Relaxed structures from a DFT study of an O vacancy near the interface of Hf0.5Zr0.5O2/SiO2 on Si(001)

They can include metastable forms and reference structures, such as a clean host or a free molecule. Learned potentials proposed many of the starting structures, and made any amorphous part.

A periodic cell (H8Hf34O259Si244Zr32, charge +1, net moment 1 μB), relaxed in HSE06:
577
Lattice="10.8885 10.8885 0 -10.8885 10.8885 0 1.0861 -0.355 38.0228" pbc="T T T"
O -8.044 13.603 0.142
O 2.855 13.603 0.124
O -2.575 8.103 0.206
O -2.568 18.997 0.2
Si -1.443 9.266 0.273
Si -6.875 14.734 0.301
Si 4.021 14.736 0.289
Si 1.995 17.922 0.344
Si -1.44 20.165 0.266
Si 1.583 1.721 0.423
Si 1.987 7.049 0.389
Si -6.798 9.37 0.414
Si 4.098 9.373 0.418
Si 1.588 12.616 0.399
Si -3.692 6.965 0.511
Si -3.373 12.701 0.545
Si -3.648 17.824 0.499
Si -1.721 3.569 0.621
Si 7.491 12.685 0.585
Si -1.704 14.475 0.601
Si 0.242 19.032 1.528
Si 0.231 8.151 1.554
Si -8.068 10.929 1.614
Si 2.822 10.936 1.607
Si -5.218 13.661 1.645
Si 3.008 5.454 1.727
Si -5.267 8.188 1.746
Si 5.638 8.165 1.719
Si -2.428 10.911 1.703
Si 8.466 10.902 1.72
Si 5.66 13.67 1.666
Si 3.011 16.344 1.71
Si -2.583 5.38 1.811
Si 0.1 13.649 1.839
Si -2.56 16.262 1.828
Si 0.092 2.757 1.857
Si -1.109 6.792 3.002
Si -9.368 9.525 2.992
Si 1.523 9.535 2.996
Si -3.868 9.572 3.042
Si 7.021 9.553 3.037
Si -6.621 12.259 2.967
Si 4.26 12.26 2.974
Si -1.091 17.685 3.001
Si 1.547 4.151 3.074
Si -6.56 6.795 3.121
Si 4.34 6.795 3.118
Si 1.552 15.041 3.063
Si -1.115 1.287 3.193
Si -3.974 4.105 3.164
Si -1.114 12.181 3.176
Si -3.969 14.983 3.156
Si -2.548 2.704 4.437
Si 0.205 5.486 4.444
Si -7.985 8.186 4.383
Si -2.493 8.166 4.367
Si 2.909 8.188 4.378
Si -5.267 10.914 4.382
Si 5.621 10.905 4.375
Si -7.964 13.62 4.372
Si -2.544 13.59 4.434
Si 2.921 13.624 4.374
Si 0.214 16.374 4.442
Si -2.487 19.049 4.366
Si -5.257 5.466 4.535
Si -10.639 10.829 4.49
Si 0.247 10.838 4.486
Si -5.251 16.348 4.529
Si -1.165 4.088 5.773
Si 4.246 4.076 5.798
Si -3.841 6.836 5.8
Si 1.565 6.843 5.775
Si -6.611 9.54 5.757
Si -1.159 9.498 5.789
Si 4.278 9.539 5.757
Si -3.912 12.247 5.777
Si 6.973 12.243 5.774
Si -9.288 12.254 5.781
Si 1.597 12.259 5.783
Si -1.162 14.978 5.769
Si 4.244 14.965 5.801
Si -3.836 17.718 5.797
Si 1.566 17.729 5.782
Si -1.159 20.382 5.792
Si 0.209 2.725 7.127
Si 2.906 5.469 7.131
Si -5.234 8.191 7.135
Si 5.657 8.188 7.131
Si -2.531 10.883 7.112
Si 8.357 10.882 7.11
Si -5.255 13.615 7.136
Si 0.207 13.616 7.129
Si 5.631 13.612 7.135
Si 2.907 16.357 7.136
Si -2.504 5.449 7.16
Si 0.202 8.158 7.159
Si -7.943 10.903 7.157
Si 2.945 10.904 7.154
Si -2.501 16.334 7.161
Si 0.201 19.043 7.163
Si -1.177 1.36 8.47
Si -3.895 4.079 8.493
Si 1.556 4.113 8.485
Si -6.598 6.808 8.489
Si -1.149 6.807 8.531
Si 4.291 6.807 8.485
Si -9.323 9.527 8.495
Si -3.866 9.545 8.5
Si 1.566 9.528 8.494
Si 7.022 9.543 8.498
Si -1.178 12.249 8.471
Si -6.579 12.265 8.521
Si 4.307 12.265 8.521
Si -3.893 14.968 8.495
Si 1.555 15.002 8.489
Si -1.15 17.693 8.535
Si 2.949 2.784 9.835
Si 0.164 10.869 9.825
Si 11.052 10.868 9.825
Si 2.948 13.671 9.836
Si -5.244 5.444 9.859
Si 0.206 5.442 9.882
Si 5.644 5.445 9.858
Si -7.94 8.18 9.856
Si -2.526 8.176 9.876
Si 2.949 8.18 9.853
Si 8.362 8.175 9.877
Si -5.198 10.912 9.869
Si 5.69 10.911 9.867
Si -2.544 13.596 9.853
Si 8.345 13.596 9.85
Si 0.206 16.33 9.886
Si 1.557 1.378 11.069
Si 1.556 12.266 11.072
Si -1.206 4.084 11.193
Si -3.904 6.815 11.217
Si 1.583 6.821 11.214
Si 6.984 6.814 11.218
Si -6.536 9.532 11.197
Si 4.352 9.532 11.196
Si -1.206 14.972 11.196
Si 1.583 17.709 11.217
Si 4.313 4.106 11.268
Si -1.186 9.539 11.261
Si 9.703 9.538 11.262
Si -3.864 12.247 11.286
Si 7.024 12.247 11.284
Si 4.312 14.994 11.269
Si 0.171 2.654 12.431
Si -7.925 10.973 12.398
Si 2.964 10.972 12.399
Si 0.171 13.542 12.435
Si -2.553 5.464 12.572
Si 2.964 5.518 12.604
Si -5.208 8.179 12.633
Si 0.218 8.175 12.575
Si 5.68 8.18 12.633
Si -2.554 16.351 12.574
Si 2.964 16.407 12.607
Si 0.217 19.063 12.577
Si -2.558 10.851 12.697
Si 8.33 10.851 12.696
Si -5.214 13.621 12.656
Si 5.675 13.62 12.656
Si 1.529 4.044 13.704
Si -9.223 9.606 13.744
Si 1.666 9.605 13.744
Si 1.53 14.932 13.707
Si -1.16 6.819 13.926
Si -6.613 12.204 13.923
Si -1.105 12.211 13.931
Si 4.276 12.203 13.923
Si 9.784 12.213 13.929
Si -1.161 17.707 13.928
Si -3.878 15.011 14.028
Si 7.011 15.013 14.025
Si -6.636 6.922 14.052
Si 4.252 6.922 14.05
Si -3.884 9.479 14.149
Si 7.005 9.479 14.15
Si 2.622 2.523 15.065
Si 0.042 5.181 15.06
Si 2.623 13.41 15.066
Si 0.041 16.068 15.062
Si 0.564 0.191 15.163
Si -2.165 2.971 15.19
Si -7.607 8.782 15.216
Si 3.281 8.78 15.216
Si -5.79 10.406 15.224
Si 5.098 10.405 15.225
Si 0.565 11.077 15.163
Si -2.166 13.856 15.195
Si -5.03 5.77 15.32
Si 5.857 5.771 15.318
Si -2.644 7.848 15.468
Si 8.244 7.848 15.47
O 1.563 1.403 15.602
O 1.564 12.289 15.602
O -1.05 4.088 15.669
O -1.051 14.975 15.672
O -3.822 6.767 15.772
O 7.065 6.768 15.773
H 0.825 5.806 16.148
H 0.823 16.694 16.151
O 3.051 3.331 16.41
O 3.053 14.216 16.412
O -2.713 13.095 16.537
O 8.174 13.1 16.531
O 0.33 10.263 16.571
H -5.512 10.834 16.625
H 5.376 10.834 16.626
O 0.328 21.152 16.571
O 5.134 5.408 16.734
O 2.505 8.667 16.691
O 5.137 16.294 16.736
O 2.508 19.561 16.692
O -1.973 8.105 16.959
O -1.975 18.992 16.962
Si 1.303 9.378 17.537
Si 1.302 20.268 17.537
O -4.405 14.449 17.936
O 6.483 14.446 17.942
Si 2.592 3.397 17.955
O -0.84 5.943 18.011
Si -3.017 13.625 18.032
Si 7.873 13.625 18.028
Si 2.593 14.285 17.957
O -0.843 16.829 18.013
O 1.076 4.006 18.088
Si 5.32 4.659 18.14
O 1.077 14.895 18.087
Si 5.321 15.547 18.143
Si -1.088 7.532 18.201
O 0.349 8.27 18.229
Si -1.087 18.42 18.202
O 0.351 19.155 18.224
O -1.656 3.505 18.509
O -1.655 14.39 18.511
O 3.831 4.218 18.638
Si -0.377 4.521 18.647
O -8.227 12.808 18.582
O 2.656 12.809 18.587
O 3.831 15.106 18.639
Si -0.377 15.407 18.647
O -8.912 10.275 18.707
O 1.984 10.273 18.704
O -3.405 12.425 19.019
O 7.493 12.416 19.006
O -4.953 5.584 19.326
O 5.936 5.585 19.322
Si -8.821 11.664 19.532
Si 2.067 11.66 19.533
O -1.85 7.775 19.646
O -1.842 18.664 19.65
O 0.564 1.27 19.917
O 0.562 12.144 19.923
O -4.241 10.121 20.024
O 6.662 10.115 20.018
O -0.16 4.757 20.227
O -0.157 15.641 20.227
Si -3.357 11.468 20.303
Si 7.537 11.468 20.296
O -1.769 11.146 20.5
O 9.125 11.157 20.508
Si -4.509 5.228 20.84
Si -4.509 16.11 20.836
O -7.952 11.509 20.884
O 2.937 11.507 20.885
Si -0.49 1.045 21.091
O -3.059 4.593 21.135
Si -0.498 11.92 21.091
O -3.059 15.476 21.129
Si -1.67 8.019 21.241
Si -1.668 18.903 21.247
Hf -4.881 8.831 21.346
Hf 6.01 8.821 21.33
O -4.524 6.701 21.539
O 6.359 6.692 21.539
O -5.597 15.074 21.483
O 5.29 15.084 21.491
O -0.495 8.97 21.627
O -0.506 19.863 21.646
O 3.271 5.792 21.726
O -3.806 12.125 21.702
O 7.073 12.133 21.686
O 3.266 16.687 21.735
Zr -1.151 4.498 21.84
Zr -1.152 15.379 21.834
O -0.841 2.432 21.928
O -0.852 13.31 21.922
O -6.726 8.275 21.956
O 4.164 8.269 21.967
O -1.541 6.619 22.107
O -3.014 8.594 22.056
O 7.868 8.583 22.055
O -1.541 17.499 22.108
O 2.867 3.177 22.211
Si 3.903 4.396 22.241
O 1.573 7.72 22.212
O 2.864 14.072 22.218
Si 3.901 15.292 22.249
O 1.573 18.619 22.217
O 0.174 0.31 22.379
Si 3.037 7.213 22.437
O 0.155 11.187 22.387
Si 3.038 18.113 22.44
O 5.46 10.266 22.639
O -5.445 10.285 22.651
Hf -7.74 11.964 22.787
Hf 3.136 11.966 22.79
O 0.41 4.813 23.2
Zr 0.709 9.25 23.169
O 0.394 15.682 23.207
Zr 0.712 20.153 23.174
O -8.273 10.013 23.341
O 2.602 10.005 23.325
Zr -3.289 6.661 23.368
Zr -3.293 17.545 23.368
Hf -4.292 11.769 23.595
Hf 6.598 11.763 23.578
O -5.995 12.828 23.644
O 4.888 12.818 23.618
O 1.613 1.847 23.776
O 1.595 12.742 23.766
O 3.856 4.617 23.899
O -4.41 5.045 23.882
O 3.852 15.51 23.908
O -4.409 15.919 23.875
Hf -0.436 1.583 23.979
O -2.02 4.903 23.989
Hf -0.441 12.473 23.974
O -2.025 15.79 23.999
O 3.354 7.223 24.111
O -4.996 7.638 24.111
O 5.889 7.624 24.116
O -2.473 12.919 24.059
O 8.425 12.893 24.051
O 3.358 18.126 24.111
Hf 1.862 3.851 24.23
Zr -6.426 9.231 24.2
Zr 4.455 9.224 24.179
Hf 1.861 14.743 24.235
O 0.599 7.857 24.733
O 0.592 18.749 24.734
Zr -0.452 6.05 24.792
O -2.156 7.471 24.844
O -0.267 10.688 24.825
O 10.645 10.671 24.801
Zr -0.454 16.941 24.794
O -2.156 18.356 24.838
Hf 5.043 5.941 25.035
O -4.625 10.19 24.978
O 6.247 10.18 24.968
Hf 5.05 16.84 25.044
Zr -3.356 14.543 25.081
Zr 7.521 14.53 25.076
O -7.154 11.231 25.191
O 3.721 11.223 25.156
O 0.131 3.09 25.314
O 0.116 13.956 25.338
O 1.397 5.5 25.516
O 1.393 16.39 25.509
O -4.289 12.603 25.61
O 6.583 12.601 25.573
Zr -6.336 13.098 25.802
Zr 4.554 13.091 25.776
O 2.727 3.038 25.966
O 2.718 13.906 25.953
O -5.269 14.932 25.986
O 5.596 14.935 25.994
Hf 2.167 7.329 26.078
O -7.184 8.786 26.108
O 3.714 8.782 26.099
Hf 2.154 18.233 26.073
O -4.184 6.301 26.387
O 6.722 6.267 26.367
O 3.784 6.048 26.587
O -2.24 9.774 26.619
O 8.644 9.766 26.598
O 3.763 16.95 26.569
O -1.091 6.028 26.672
O -1.094 16.904 26.673
Hf -2.578 7.598 26.849
Hf 8.321 7.589 26.846
Hf 10.546 10.479 26.846
Zr 6.836 10.625 26.839
Zr -4.025 10.677 26.85
O 1.485 0.802 26.948
Hf -0.332 10.463 26.864
O 1.475 11.673 26.919
O -2.891 3.77 26.978
O 1.277 9.128 26.957
Zr -7.854 10.479 27.005
Zr 3.042 10.477 26.988
O -2.873 14.622 27.031
O 1.271 20.034 26.956
O -0.929 1.503 27.128
Hf 0.938 2.737 27.216
O -0.929 12.383 27.239
Hf 0.956 13.612 27.219
O -6.123 11.783 27.439
O 4.739 11.781 27.413
O -4.363 8.846 27.647
O 6.568 8.776 27.648
Zr -4.39 4.939 27.944
Zr -4.412 15.841 27.927
O 1.918 6.881 28.128
O -0.915 7.933 28.131
O 1.904 17.797 28.125
O 7.304 12.039 28.234
O -0.936 18.81 28.155
O -0.489 3.948 28.276
O -3.53 12.025 28.344
O -0.455 14.846 28.303
O 2.247 3.77 28.417
O 2.267 14.683 28.374
Hf 8.891 13.421 28.47
Hf -1.991 13.499 28.48
O -5.96 14.525 28.473
O 4.918 14.536 28.513
Zr 3.352 5.465 28.581
O -2.869 6.189 28.599
Zr 3.353 16.406 28.555
O -2.886 17.065 28.597
Hf -0.942 5.877 28.836
O -5.681 6.42 28.904
O 5.216 6.371 28.923
O 10.609 10.348 28.937
Hf -0.945 16.788 28.874
O -8.125 9.718 28.991
O 2.77 9.719 28.98
O -0.237 10.341 28.974
Zr 0.838 8.497 29.062
Zr 0.814 19.427 29.074
Zr -5.301 12.759 29.268
Zr 5.646 12.794 29.252
O 0.889 1.882 29.446
O 1.011 12.718 29.435
Hf -5.13 8.343 29.467
Hf 5.827 8.285 29.49
O -3.617 14.299 29.546
O 7.294 14.361 29.477
O 5.462 10.395 29.69
O -5.478 10.491 29.75
O 3.804 12.345 29.97
O -7.173 12.397 29.971
O 0.19 6.93 30.211
Hf 2.47 13.841 30.225
O 0.206 17.828 30.233
Hf 2.325 2.955 30.307
O 9.239 12.777 30.356
O 2.998 15.959 30.446
O 2.958 5.062 30.482
O 7.392 8.124 30.538
O -3.531 8.179 30.458
Hf 3.692 10.319 30.595
Hf -7.274 10.375 30.626
O -1.24 13.25 30.63
Zr 0.175 11.294 30.698
Zr 10.854 11.395 30.673
O -1.399 4.7 30.822
O -1.447 15.693 30.759
O 4.438 8.425 30.977
O -6.486 8.48 30.983
O 0.936 9.343 30.998
O 0.833 20.26 30.995
O -5.209 13.543 31.339
O 5.816 13.45 31.322
Zr 7.883 14.155 31.501
Si -0.551 14.551 31.451
O 1.03 14.613 31.539
Zr -3.238 14.283 31.553
O 1.938 0.86 31.683
O 0.989 3.739 31.685
O 2.029 11.716 31.696
Si -0.37 4.527 32.039
Si -3.204 8.394 32.021
Si 7.732 8.388 32.091
O -3.843 4.956 32.186
O -1.08 11.022 32.228
O 3.429 14.19 32.17
O -3.885 15.982 32.208
Hf 0.279 18.741 32.212
O 3.345 3.341 32.264
O -1.734 7.863 32.275
Hf 0.246 7.859 32.251
O 2.33 18.098 32.31
O 2.364 7.221 32.353
O -3.463 9.943 32.373
O 7.526 9.956 32.379
O 9.893 11.063 32.411
O -1.717 18.667 32.364
O -3.197 12.575 32.529
Zr 2.463 16.052 32.508
Zr 2.432 5.194 32.569
Si -6.175 13.506 32.649
Si 4.817 13.506 32.609
O 0.287 5.825 32.729
O 7.766 12.601 32.701
O -7.715 9.836 32.773
O 3.279 9.845 32.777
O -4.395 7.599 32.86
Si -2.541 11.161 32.918
O 6.483 7.676 32.958
Hf -6.89 7.936 33.043
Si 8.407 11.163 33.025
O -6.652 11.985 32.969
O 4.331 12.001 33.003
O -1.102 14.37 32.995
O 4.708 5.987 33.129
Hf 4.029 7.955 33.073
Si -8.177 11.357 33.081
Si 2.827 11.364 33.091
O 4.708 16.86 33.083
O -1.15 3.605 33.154
Si -4.534 5.959 33.215
Si 6.333 6.043 33.297
O -5.49 14.214 33.941
O 5.408 14.245 33.933
O 0.26 8.737 34.023
O 0.31 19.549 34.026
O 1.901 0.784 34.4
O 1.967 11.658 34.385
O 2.396 5.248 34.515
O -2.63 11.048 34.543
O 2.23 16.162 34.452
O -3.72 5.848 34.618
O 8.223 10.977 34.639
O 7.158 5.859 34.672
Si -0.887 14.334 34.661
Si -0.92 3.449 34.819
O 3.366 7.662 34.92
O 3.317 18.521 34.88
O 0.609 13.748 35.069
O -1.219 15.835 35.148
O 0.606 2.89 35.154
O -2.123 13.474 35.225
O -1.659 7.475 35.334
O 8.777 13.404 35.333
O -1.659 18.377 35.349
O 3.471 2.531 35.411
O -1.27 4.921 35.368
O 3.464 13.469 35.395
Si 1.936 1.955 35.534
Si 2.406 6.495 35.549
Si -0.172 8.161 35.462
Si 1.95 12.85 35.502
Si -5.796 13.694 35.481
Si 5.093 13.716 35.463
Si -2.364 16.938 35.549
Si 2.352 17.371 35.527
Si -0.167 19.054 35.476
Si -2.42 6.066 35.578
Si -3.063 12.198 35.595
O -4.681 12.494 35.592
O 6.179 12.492 35.595
Si 7.786 12.154 35.655
O 0.898 7.008 35.822
O 0.879 17.907 35.924
O -0.113 9.241 36.696
O -5.476 14.701 36.716
O 5.423 14.71 36.708
O -0.129 20.161 36.69
O 1.856 1.268 36.994
O 2.836 5.917 36.999
O 1.858 12.176 36.968
O 2.861 16.779 36.952
O -3.027 5.996 37.076
O -2.671 11.749 37.081
O -2.888 16.776 37.071
H -5.06 9.594 37.231
H 5.82 9.586 37.222
O 8.123 11.706 37.154
H -0.166 3.636 37.308
H -0.178 14.553 37.278
O -6.786 7.88 37.945
O 4.094 7.889 37.974
